Relaxed crystal structures

Te (P3221), relaxed in PBE:
{"group": "P3_221", "cell": {"a": 4.517, "c": 5.958}, "sites": [["Te", "3a", 0.2683, 0, "2/3"]]}

Te (I4/mmm), relaxed in PBE:
{"group": "I4/mmm", "cell": {"a": 3.014, "c": 8.706}, "sites": [["Te", "2a", 0, 0, 0]]}

Te (Cmcm), relaxed in PBE:
{"group": "Cmcm", "cell": {"a": 3.143, "b": 9.05, "c": 5.414}, "sites": [["Te", "4c", 0, 0.0643, 0.25]]}

Te (Cmmm), relaxed in PBE:
{"group": "Cmmm", "cell": {"a": 3.18, "b": 12.719, "c": 3.208}, "sites": [["Te", "4i", 0, 0.121, 0]]}

Te (Immm), relaxed in PBE:
{"group": "Immm", "cell": {"a": 4.302, "b": 3.234, "c": 14.379}, "sites": [["Te", "2a", 0, 0, 0], ["Te", "4j", 0.5, 0, 0.1522]]}
